Relaxed surfaces of Sc3CuAl3Si2 (P-62m)

Miller indices refer to the conventional cell with roughly a = 6.7 Å, c = 3.9 Å. A slab's termination, or an adsorbate's site, needn't be the most stable one. Unless it was free, the lattice is the bulk crystal's, which may come from another functional.

A (10-10) slab (6 Al, 2 Cu, 6 Sc and 4 Si atoms), relaxed in r2SCAN:
18
Lattice="3.9448 0 0 0 6.6373 0 0 0 25.343" pbc="T T F"
Sc 0 5.222 7.55
Si 1.972 3.394 7.854
Al 1.972 0.819 8.377
Cu 0 0.002 9.833
Sc 0 2.727 9.771
Al 1.972 5.023 9.814
Al 1.972 0.795 11.166
Si 1.972 3.315 11.719
Sc 0 5.253 12.177
Sc 0 1.935 13.166
Si 1.972 6.633 13.624
Al 1.972 4.113 14.177
Al 1.972 1.704 15.529
Cu 0 3.321 15.51
Sc 0 6.046 15.572
Al 1.972 4.138 16.966
Si 1.972 0.075 17.489
Sc 0 1.904 17.793

A (10-10) slab with CH3 added as an adsorbate (12 Al, 1 C, 4 Cu, 3 H, 12 Sc and 8 Si atoms), relaxed in r2SCAN with the first 24 atoms held:
40
Lattice="3.9448 6.6373 0 -3.9448 6.6373 0 0 0 25.343" pbc="T T F"
Sc 0 5.222 6.3
Sc 0 11.86 6.3
Si -1.972 3.394 6.604
Si 1.972 3.394 6.604
Al -1.972 7.456 7.127
Al 1.972 7.456 7.127
Sc 0 2.727 8.521
Sc 0 9.364 8.521
Cu 0 0.002 8.583
Al -1.972 5.023 8.564
Al 1.972 5.023 8.564
Cu 0 6.639 8.583
Al -1.972 7.432 9.916
Al 1.972 7.432 9.916
Si -1.972 9.952 10.469
Si 1.972 9.952 10.469
Sc 0 5.253 10.927
Sc 0 11.891 10.927
Sc 0 1.935 11.916
Sc 0 8.572 11.916
Si -1.972 6.633 12.374
Si 1.972 6.633 12.374
Al -1.972 4.113 12.927
Al 1.972 4.113 12.927
Cu -0.019 3.334 14.283
Sc -0.007 6.049 14.332
Al -1.973 8.351 14.272
Al 1.972 8.357 14.267
Cu 0.019 9.97 14.283
Sc 0.007 12.686 14.334
Al 1.971 4.132 15.734
Al -1.971 4.157 15.754
Si 1.972 6.71 16.21
Si -1.973 6.76 16.21
Sc -0.033 1.904 16.527
Sc 0.031 8.541 16.527
C -1.97 3.525 17.769
H -1.95 4.525 18.216
H -1.119 3.019 18.263
H 1.095 9.699 18.256

A (10-10) slab with CH3 added as an adsorbate (12 Al, 1 C, 4 Cu, 3 H, 12 Sc and 8 Si atoms), relaxed in r2SCAN with the first 24 atoms held:
40
Lattice="3.9448 6.6373 0 -3.9448 6.6373 0 0 0 25.343" pbc="T T F"
Sc 0 5.222 6.3
Sc 0 11.86 6.3
Si -1.972 3.394 6.604
Si 1.972 3.394 6.604
Al -1.972 7.456 7.127
Al 1.972 7.456 7.127
Sc 0 2.727 8.521
Sc 0 9.364 8.521
Cu 0 0.002 8.583
Al -1.972 5.023 8.564
Al 1.972 5.023 8.564
Cu 0 6.639 8.583
Al -1.972 7.432 9.916
Al 1.972 7.432 9.916
Si -1.972 9.952 10.469
Si 1.972 9.952 10.469
Sc 0 5.253 10.927
Sc 0 11.891 10.927
Sc 0 1.935 11.916
Sc 0 8.572 11.916
Si -1.972 6.633 12.374
Si 1.972 6.633 12.374
Al -1.972 4.113 12.927
Al 1.972 4.113 12.927
Cu 0.001 3.304 14.29
Sc -0.001 6.049 14.309
Al -1.992 8.329 14.32
Al 1.991 8.33 14.319
Cu 0 9.934 14.267
Sc 0 12.692 14.329
Al -1.975 4.128 15.682
Al 1.976 4.132 15.679
Si -1.955 6.657 16.222
Si 1.955 6.662 16.22
Sc -0.003 8.464 16.572
Sc -0.002 1.891 16.769
C -0.009 2.789 18.77
H 0.003 3.883 18.819
H -0.881 2.449 19.342
H 0.879 2.431 19.309
